Relaxed crystal structures

CdFeF5 (Immm), relaxed in r2SCAN:
{"group": "Immm", "cell": {"a": 3.831, "b": 6.548, "c": 8.073}, "sites": [["Cd", "2a", 0, 0, 0], ["Fe", "2c", 0.5, 0.5, 0], ["F", "2d", 0.5, 0, 0.5], ["F", "4h", 0, 0.2982, 0.5], ["F", "4i", 0, 0, 0.2648]]}

KFeF3 (R-3m), relaxed in r2SCAN:
{"group": "R-3m", "cell": {"a": 5.762, "c": 7.203}, "sites": [["K", "3a", 0, 0, 0], ["Fe", "3b", 0, 0, 0.5], ["F", "9e", 0.5, 0, 0]]}

CuFeF6 (R-3), relaxed in r2SCAN:
{"group": "R-3", "cell": {"a": 4.884, "c": 13.259}, "sites": [["Fe", "3a", 0, 0, 0], ["Cu", "3b", 0, 0, 0.5], ["F", "18f", 0.6358, 0.9933, 0.2491]]}

NiFeF6 (R-3), relaxed in r2SCAN:
{"group": "R-3", "cell": {"a": 4.947, "c": 13.165}, "sites": [["Fe", "3a", 0, 0, 0], ["Ni", "3b", 0, 0, 0.5], ["F", "18f", 0.6184, 0.9963, 0.2495]]}

FeMoF6 (R-3), relaxed in r2SCAN:
{"group": "R-3", "cell": {"a": 5.144, "c": 13.927}, "sites": [["Fe", "3a", 0, 0, 0], ["Mo", "3b", 0, 0, 0.5], ["F", "18f", 0.6246, 0.0046, 0.2514]]}

CuFeF6 (P312), relaxed in r2SCAN:
{"group": "P312", "cell": {"a": 4.765, "c": 4.5}, "sites": [["Fe", "1c", "1/3", "2/3", 0], ["Cu", "1f", "2/3", "1/3", 0.5], ["F", "6l", 0.3556, 0.001, 0.2502]]}
